Relaxed structures: Fd-3m PrPt2(110) on F-43m AlSb(110)

2 cells of PrPt2(110) on 3 of AlSb(110), with [001] along [1-1-2]; the film is strained by −2.8% and −2.8% in the plane and +3.4% along its normal. The learned potential PET-MAD placed the film on the substrate, for up to three pairs of terminations. DFT then relaxed up to 6 Å on each side of the interface, with the rest of the substrate held and the rest of the film rigid, and the same atoms of each slab alone.

The interface (33 Al, 20 Pr, 40 Pt and 33 Sb atoms), relaxed in r2SCAN+rVV10:
126
Lattice="4.3594 6.1652 0 -8.7189 6.1652 0 0 0 50.4" pbc="T T F"
Sb -2.184 1.735 6.774
Sb -6.543 7.9 6.774
Sb -2.184 7.9 6.774
Al -0.007 0.486 7.584
Al -4.366 6.652 7.584
Al -0.007 6.652 7.584
Al -2.177 3.056 9.102
Al -6.537 9.221 9.102
Al -2.177 9.221 9.102
Sb -4.357 4.606 9.241
Sb 0.002 4.606 9.241
Sb -4.357 10.772 9.241
Al -0.001 0.02 11.4
Sb -2.178 1.57 11.355
Al -4.36 6.186 11.4
Al -0.001 6.186 11.4
Sb -6.538 7.736 11.355
Sb -2.178 7.736 11.355
Al -2.18 3.083 13.557
Al 2.18 3.083 13.557
Sb -4.359 4.624 13.557
Sb 0 4.624 13.557
Al -2.18 9.248 13.557
Sb -4.359 10.789 13.557
Al 0 0 15.737
Sb -2.18 1.541 15.737
Al -4.359 6.165 15.737
Al 0 6.165 15.737
Sb -6.539 7.707 15.737
Sb -2.18 7.707 15.737
Al -2.18 3.083 17.917
Al 2.18 3.083 17.917
Sb -4.359 4.624 17.917
Sb 0 4.624 17.917
Al -2.18 9.248 17.917
Sb -4.359 10.789 17.917
Al 0 0 20.097
Sb -2.18 1.541 20.097
Al -4.359 6.165 20.097
Al 0 6.165 20.097
Sb -6.539 7.707 20.097
Sb -2.18 7.707 20.097
Al -2.18 3.083 22.276
Al 2.18 3.083 22.276
Sb -4.359 4.624 22.276
Sb 0 4.624 22.276
Al -2.18 9.248 22.276
Sb -4.359 10.789 22.276
Al 0.027 0.085 24.418
Al -4.344 6.165 24.446
Sb 2.124 7.641 24.417
Sb -2.176 7.696 24.418
Al -0.06 6.102 24.463
Sb -6.5 7.776 24.506
Al -2.215 9.398 26.436
Al 2.271 3.287 26.621
Sb -0.15 4.476 26.615
Sb -4.322 4.614 26.608
Sb -4.285 11.013 26.645
Al -2.295 2.845 26.676
Al -0.386 6.335 28.499
Sb 2.278 7.128 28.728
Sb -2.347 8.164 28.731
Al -4.203 6.222 28.762
Sb -6.107 8.258 28.986
Al -4.208 11.573 29.375
Pr -1.57 3.637 30.373
Pt 0.473 1.498 30.493
Pt -4.076 9.384 30.564
Pt -4.099 4.826 30.718
Pt 0.433 6.24 30.714
Pr 1.887 4.04 31.772
Pr -2.22 6.932 31.789
Pr -5.681 6.958 31.871
Pt 2.624 7.17 32.057
Pt 0.412 8.654 32.09
Pt -1.867 10.027 32.085
Pt -4.05 11.614 32.091
Pt 0.489 1.687 33.367
Pt 0.414 6.297 33.441
Pt -4.081 9.255 33.369
Pt -4.043 4.778 33.458
Pr -2.183 2.62 34.505
Pt 0.443 4.006 34.821
Pr -6.7 5.508 34.772
Pr 3.088 5.527 34.751
Pt -1.779 5.556 34.812
Pr -1.252 8.556 34.763
Pt -3.978 7.05 34.855
Pt -6.149 8.578 34.874
Pt 0.394 1.676 36.198
Pt -3.965 4.758 36.198
Pt 0.392 6.3 36.198
Pt -3.967 9.383 36.198
Pr -1.261 3.963 37.619
Pr 2.045 4.01 37.617
Pr -5.621 7.046 37.619
Pr -2.315 7.093 37.617
Pt 2.574 7.069 37.617
Pt 0.392 8.612 37.619
Pt -1.785 10.151 37.617
Pt -3.968 11.695 37.619
Pt 0.401 1.683 39.049
Pt -3.958 4.766 39.049
Pt 0.388 6.289 39.043
Pt -3.971 9.371 39.043
Pr -2.263 2.534 40.437
Pr 3.052 5.427 40.438
Pr -6.622 5.616 40.437
Pr -1.307 8.51 40.438
Pt 0.401 3.987 40.531
Pt -1.782 5.523 40.532
Pt -3.959 7.07 40.531
Pt -6.142 8.605 40.532
Pt 0.585 1.942 42.282
Pt -3.775 5.025 42.282
Pt 0.195 6.012 42.31
Pt -4.164 9.095 42.31
Pt 2.572 7.057 42.957
Pt 0.397 8.605 42.954
Pt -1.787 10.139 42.957
Pt -3.963 11.687 42.954
Pr -1.381 3.784 43.585
Pr 2.166 4.176 43.588
Pr -5.741 6.866 43.585
Pr -2.194 7.258 43.588

The strained slab of Fd-3m PrPt2(110) alone (20 Pr and 40 Pt atoms), relaxed in r2SCAN+rVV10:
60
Lattice="4.3594 6.1652 0 -8.7189 6.1652 0 0 0 26.88" pbc="T T F"
Pr 2.301 4.397 6.739
Pr -2.059 7.48 6.738
Pt 0.408 6.345 7.292
Pt -3.95 9.427 7.292
Pt 0.666 2.084 7.458
Pt -3.694 5.166 7.458
Pr -1.127 4.172 8.487
Pr -5.486 7.254 8.486
Pt 2.628 7.159 8.572
Pt 0.441 8.708 8.574
Pt -1.731 10.242 8.573
Pt -3.918 11.79 8.573
Pt 0.426 6.366 9.99
Pt -3.933 9.449 9.99
Pt 0.384 1.684 10.07
Pt -3.976 4.766 10.07
Pr 3.01 5.397 11.071
Pr -1.35 8.479 11.071
Pr -2.333 2.464 11.383
Pt 0.37 3.998 11.425
Pr -6.692 5.546 11.383
Pt -1.788 5.525 11.424
Pt -3.989 7.081 11.425
Pt -6.148 8.607 11.424
Pt 0.395 1.696 12.783
Pt -3.965 4.778 12.783
Pt 0.393 6.32 12.783
Pt -3.967 9.402 12.783
Pr -1.261 3.983 14.204
Pr 2.045 4.03 14.202
Pr -5.62 7.066 14.204
Pr -2.314 7.112 14.202
Pt 2.575 7.088 14.202
Pt 0.393 8.632 14.204
Pt -1.785 10.171 14.202
Pt -3.967 11.714 14.204
Pt 0.402 1.703 15.634
Pt -3.957 4.785 15.634
Pt 0.389 6.309 15.628
Pt -3.971 9.391 15.628
Pr -2.262 2.554 17.022
Pr 3.053 5.447 17.023
Pr -6.621 5.636 17.022
Pr -1.307 8.53 17.023
Pt 0.402 4.007 17.116
Pt -1.781 5.543 17.117
Pt -3.958 7.09 17.116
Pt -6.141 8.625 17.117
Pt 0.585 1.962 18.867
Pt -3.774 5.045 18.867
Pt 0.196 6.032 18.895
Pt -4.163 9.115 18.895
Pt 2.573 7.076 19.541
Pt 0.397 8.624 19.538
Pt -1.787 10.159 19.541
Pt -3.962 11.707 19.538
Pr -1.38 3.803 20.17
Pr 2.167 4.195 20.172
Pr -5.74 6.886 20.17
Pr -2.193 7.278 20.172

The interface (33 Al, 20 Pr, 40 Pt and 33 Sb atoms), relaxed in r2SCAN+rVV10:
126
Lattice="4.3594 6.1652 0 -8.7189 6.1652 0 0 0 50.4" pbc="T T F"
Sb -2.184 1.735 6.601
Sb -6.543 7.9 6.601
Sb -2.184 7.9 6.601
Al -0.007 0.486 7.411
Al -4.366 6.652 7.411
Al -0.007 6.652 7.411
Al -2.177 3.056 8.929
Al -6.537 9.221 8.929
Al -2.177 9.221 8.929
Sb -4.357 4.606 9.067
Sb 0.002 4.606 9.067
Sb -4.357 10.772 9.067
Al -0.001 0.02 11.227
Sb -2.178 1.57 11.181
Al -4.36 6.186 11.227
Al -0.001 6.186 11.227
Sb -6.538 7.736 11.181
Sb -2.178 7.736 11.181
Al -2.18 3.083 13.384
Al 2.18 3.083 13.384
Sb -4.359 4.624 13.384
Sb 0 4.624 13.384
Al -2.18 9.248 13.384
Sb -4.359 10.789 13.384
Al 0 0 15.564
Sb -2.18 1.541 15.564
Al -4.359 6.165 15.564
Al 0 6.165 15.564
Sb -6.539 7.707 15.564
Sb -2.18 7.707 15.564
Al -2.18 3.083 17.743
Al 2.18 3.083 17.743
Sb -4.359 4.624 17.743
Sb 0 4.624 17.743
Al -2.18 9.248 17.743
Sb -4.359 10.789 17.743
Al 0 0 19.923
Sb -2.18 1.541 19.923
Al -4.359 6.165 19.923
Al 0 6.165 19.923
Sb -6.539 7.707 19.923
Sb -2.18 7.707 19.923
Al -2.18 3.083 22.103
Al 2.18 3.083 22.103
Sb -4.359 4.624 22.103
Sb 0 4.624 22.103
Al -2.18 9.248 22.103
Sb -4.359 10.789 22.103
Al -8.675 6.204 24.23
Sb 2.16 7.639 24.188
Al -0.037 6.127 24.346
Sb -6.48 7.698 24.265
Sb -2.196 7.68 24.258
Al -4.344 6.087 24.377
Al -2.328 3.106 26.227
Al 2.225 3.162 26.359
Al -2.17 9.259 26.395
Sb -4.301 10.863 26.388
Sb -0.052 4.568 26.576
Sb -4.426 4.705 26.7
Sb -2.129 7.4 28.299
Sb 2.122 7.567 28.274
Al -8.518 6.33 28.504
Sb -6.5 8.204 28.762
Al 0.903 5.221 29.134
Pr -2.298 4.404 29.321
Al -4.453 6.746 29.84
Pt -0.025 7.567 29.956
Pt -4.451 10.933 30.258
Pr -1.719 9.795 30.784
Pt 1.867 3.726 30.912
Pt -0.32 5.157 31.319
Pt -2.407 6.898 31.291
Pr 2.451 7.121 31.439
Pr -7.305 6.841 31.52
Pt -4.591 8.521 31.549
Pt -4.707 5.862 32.395
Pt -0.219 7.551 32.745
Pt -0.132 2.963 32.786
Pt -4.878 10.768 32.914
Pr -2.1 5.093 33.732
Pr -2.9 8.395 34.035
Pt -4.656 3.703 34.089
Pt -6.808 5.247 34.087
Pr 1.267 5.287 34.149
Pt -2.439 2.153 34.212
Pr -6.182 8.345 34.207
Pt -0.2 0.703 34.276
Pt -4.585 6.076 35.452
Pt -0.299 3.015 35.587
Pt -0.293 7.604 35.558
Pt -4.592 10.716 35.602
Pr -2.968 3.786 36.945
Pt 1.921 3.762 36.945
Pt -0.261 5.305 36.946
Pt -2.438 6.844 36.945
Pr 2.445 6.822 36.946
Pr -7.327 6.868 36.945
Pt -4.621 8.388 36.946
Pr -1.914 9.904 36.946
Pt -0.248 7.632 38.321
Pt -4.607 10.715 38.321
Pt -0.25 3.007 38.401
Pt -4.609 6.089 38.401
Pt -0.272 0.673 39.801
Pt -2.437 2.199 39.806
Pt -4.631 3.756 39.801
Pt -6.797 5.282 39.806
Pr 1.366 5.294 39.757
Pr -2.994 8.377 39.757
Pr -2.02 5.131 39.918
Pr -6.38 8.213 39.918
Pt -0.291 7.571 41.07
Pt -4.651 10.654 41.07
Pt -0.449 2.72 41.61
Pt -4.808 5.803 41.61
Pt 1.881 3.749 42.459
Pt -0.274 5.261 42.457
Pt -2.478 6.832 42.459
Pt -4.633 8.344 42.457
Pr 2.382 6.754 42.848
Pr -1.978 9.836 42.848
Pr -2.746 4.127 43.364
Pr -7.106 7.21 43.364
Pt -0.044 7.944 43.71
Pt -4.403 11.026 43.71

The strained slab of Fd-3m PrPt2(110) alone (20 Pr and 40 Pt atoms), relaxed in r2SCAN+rVV10:
60
Lattice="4.3594 6.1652 0 -8.7189 6.1652 0 0 0 26.88" pbc="T T F"
Pt -0.092 7.838 6.721
Pt -4.452 10.92 6.721
Pr -2.821 3.98 7.317
Pr -7.18 7.063 7.317
Pr 2.378 6.708 7.745
Pr -1.981 9.79 7.745
Pt 1.893 3.726 7.981
Pt -0.271 5.252 7.98
Pt -2.466 6.809 7.981
Pt -4.63 8.334 7.98
Pt -0.413 2.754 8.894
Pt -4.772 5.836 8.894
Pt -0.291 7.548 9.371
Pt -4.651 10.631 9.371
Pt -0.272 0.657 10.622
Pt -2.435 2.185 10.623
Pt -4.631 3.739 10.622
Pr -1.976 5.164 10.568
Pt -6.795 5.267 10.623
Pr -6.336 8.247 10.568
Pr 1.371 5.274 10.701
Pr -2.989 8.356 10.701
Pt -0.244 2.992 12.023
Pt -4.603 6.074 12.023
Pt -0.234 7.629 12.09
Pt -4.594 10.711 12.09
Pr -2.953 3.782 13.452
Pt 1.936 3.758 13.452
Pt -0.246 5.302 13.453
Pt -2.423 6.841 13.452
Pr 2.46 6.818 13.454
Pr -7.312 6.865 13.452
Pt -4.605 8.384 13.453
Pr -1.899 9.901 13.454
Pt -0.232 7.629 14.828
Pt -4.592 10.711 14.828
Pt -0.235 3.003 14.908
Pt -4.594 6.086 14.908
Pt -0.256 0.67 16.308
Pt -2.422 2.196 16.313
Pt -4.616 3.752 16.308
Pt -6.781 5.278 16.313
Pr 1.381 5.29 16.264
Pr -2.979 8.373 16.264
Pr -2.005 5.127 16.425
Pr -6.364 8.21 16.425
Pt -0.276 7.567 17.577
Pt -4.635 10.65 17.577
Pt -0.433 2.716 18.117
Pt -4.793 5.799 18.117
Pt 1.896 3.746 18.966
Pt -0.258 5.257 18.964
Pt -2.463 6.828 18.966
Pt -4.618 8.34 18.964
Pr 2.397 6.75 19.355
Pr -1.963 9.833 19.355
Pr -2.731 4.124 19.871
Pr -7.09 7.206 19.871
Pt -0.028 7.94 20.217
Pt -4.388 11.023 20.217

The interface (33 Al, 20 Pr, 40 Pt and 33 Sb atoms), relaxed in r2SCAN+rVV10:
126
Lattice="4.3594 6.1652 0 -8.7189 6.1652 0 0 0 51.2" pbc="T T F"
Sb -2.184 1.735 6.768
Sb -6.543 7.9 6.768
Sb -2.184 7.9 6.768
Al -0.007 0.486 7.579
Al -4.366 6.652 7.579
Al -0.007 6.652 7.579
Al -2.177 3.056 9.096
Al -6.537 9.221 9.096
Al -2.177 9.221 9.096
Sb -4.357 4.606 9.235
Sb 0.002 4.606 9.235
Sb -4.357 10.772 9.235
Sb -2.178 1.57 11.349
Sb -6.538 7.736 11.349
Sb -2.178 7.736 11.349
Al -0.001 0.02 11.394
Al -4.36 6.186 11.394
Al -0.001 6.186 11.394
Al -2.18 3.083 13.551
Al 2.18 3.083 13.551
Sb -4.359 4.624 13.551
Sb 0 4.624 13.551
Al -2.18 9.248 13.551
Sb -4.359 10.789 13.551
Al 0 0 15.731
Sb -2.18 1.541 15.731
Al -4.359 6.165 15.731
Al 0 6.165 15.731
Sb -6.539 7.707 15.731
Sb -2.18 7.707 15.731
Al -2.18 3.083 17.911
Al 2.18 3.083 17.911
Sb -4.359 4.624 17.911
Sb 0 4.624 17.911
Al -2.18 9.248 17.911
Sb -4.359 10.789 17.911
Al 0 0 20.091
Sb -2.18 1.541 20.091
Al -4.359 6.165 20.091
Al 0 6.165 20.091
Sb -6.539 7.707 20.091
Sb -2.18 7.707 20.091
Al -2.18 3.083 22.27
Al 2.18 3.083 22.27
Sb -4.359 4.624 22.27
Sb 0 4.624 22.27
Al -2.18 9.248 22.27
Sb -4.359 10.789 22.27
Al -4.318 6.237 24.4
Sb -6.555 7.704 24.416
Sb -2.116 7.717 24.429
Sb 2.169 7.661 24.402
Al -0.007 6.093 24.547
Al -4.358 12.299 24.489
Al -2.128 3.101 26.495
Al 2.121 3.179 26.498
Al -2.123 9.359 26.513
Sb -4.276 4.701 26.583
Sb -4.35 10.774 26.689
Sb -0.051 4.699 26.882
Sb 2.108 7.185 28.211
Sb -6.636 7.704 28.546
Al -4.249 6.446 28.626
Sb -1.998 8.061 28.799
Al -4.384 12.154 29.048
Al -0.087 6.038 29.499
Pr -3.106 3.56 29.915
Pt 2.375 6.524 30.849
Pr 1.725 3.529 31.063
Pr -6.15 6.202 31.196
Pt -2.035 9.438 31.152
Pt -4.242 10.977 31.184
Pr -2.899 6.656 31.457
Pt -0.772 4.804 31.568
Pt 0.005 7.663 31.557
Pt 0.065 1.012 32.602
Pt -4.39 4.185 32.689
Pt -4.307 8.894 32.759
Pr -2.395 2.18 33.548
Pt 0.147 3.536 33.871
Pt -2.085 5.039 34.033
Pr 2.638 5.088 33.992
Pt -6.493 8.053 33.973
Pt -4.343 6.504 34.098
Pr -1.445 8.007 34.133
Pr -2.709 11.118 34.14
Pt 0.073 1.206 35.455
Pt -4.241 4.221 35.497
Pt 0.076 5.737 35.472
Pt -4.349 8.804 35.495
Pr -1.597 3.422 36.842
Pr 1.709 3.468 36.84
Pr -5.956 6.504 36.842
Pt 2.239 6.527 36.841
Pr -2.65 6.551 36.84
Pt 0.057 8.07 36.842
Pt -2.121 9.61 36.841
Pt -4.303 11.153 36.842
Pt 0.057 1.135 38.262
Pt -4.303 4.217 38.262
Pt 0.059 5.758 38.263
Pt -4.301 8.841 38.263
Pt 0.025 3.434 39.636
Pt -2.124 4.958 39.639
Pt -4.334 6.517 39.636
Pt -6.483 8.041 39.639
Pr -2.675 1.899 39.704
Pr -7.035 4.981 39.704
Pr 2.618 4.766 40.07
Pr -1.742 7.849 40.07
Pt 0.048 1.124 40.98
Pt -4.311 4.206 40.98
Pt 0.064 5.771 41.111
Pt -4.296 8.854 41.111
Pt 2.312 6.628 42.506
Pt 0.126 8.17 42.502
Pt -2.048 9.71 42.506
Pt -4.233 11.253 42.502
Pr -1.471 3.599 42.716
Pr -5.831 6.682 42.716
Pt 0.385 1.597 43.586
Pt -3.974 4.679 43.586
Pt 0.083 5.791 43.849
Pt -4.277 8.874 43.849
Pr 2.097 4.016 44.332
Pr -2.262 7.098 44.332

The strained slab of Fd-3m PrPt2(110) alone (20 Pr and 40 Pt atoms), relaxed in r2SCAN+rVV10:
60
Lattice="4.3594 6.1652 0 -8.7189 6.1652 0 0 0 28" pbc="T T F"
Pr 0.35 8.31 7.151
Pr -6.303 6.065 7.504
Pr 1.281 3.572 7.826
Pr -2.66 6.085 7.938
Pt -2.3 9.233 8.138
Pt 2.299 6.485 8.168
Pt -4.457 10.839 8.152
Pt -1.64 3.33 8.262
Pt -4.737 8.234 8.534
Pt 0.264 1.051 9.182
Pt -4.434 4.142 9.306
Pt -0.052 5.961 9.262
Pr -2.596 1.94 10.631
Pt 0.111 3.471 10.609
Pt -4.289 6.555 10.645
Pt -2.13 4.949 10.693
Pr 2.777 4.896 10.718
Pr -6.993 5.045 10.7
Pr -1.646 8.025 10.706
Pt -6.416 8.102 10.662
Pt 0.084 1.193 12.125
Pt 0.047 5.735 12.137
Pt -4.297 8.832 12.147
Pt -4.279 4.253 12.16
Pr -1.584 3.435 13.508
Pr 1.722 3.481 13.506
Pr -5.944 6.517 13.508
Pt 2.251 6.54 13.507
Pr -2.638 6.564 13.506
Pt 0.069 8.083 13.508
Pt -2.108 9.622 13.507
Pt -4.29 11.166 13.508
Pt 0.069 1.147 14.928
Pt -4.29 4.23 14.928
Pt 0.071 5.771 14.929
Pt -4.288 8.854 14.929
Pt 0.038 3.447 16.302
Pt -2.112 4.971 16.305
Pt -4.322 6.53 16.302
Pt -6.471 8.053 16.305
Pr -2.663 1.912 16.37
Pr -7.022 4.994 16.37
Pr 2.63 4.779 16.735
Pr -1.729 7.862 16.735
Pt 0.061 1.137 17.646
Pt -4.299 4.219 17.646
Pt 0.076 5.784 17.777
Pt -4.283 8.867 17.777
Pt 2.324 6.641 19.172
Pt 0.139 8.183 19.168
Pt -2.035 9.723 19.172
Pt -4.221 11.266 19.168
Pr -1.459 3.612 19.382
Pr -5.818 6.695 19.382
Pt 0.397 1.61 20.252
Pt -3.962 4.692 20.252
Pt 0.095 5.804 20.515
Pt -4.265 8.887 20.515
Pr 2.11 4.029 20.997
Pr -2.25 7.111 20.997
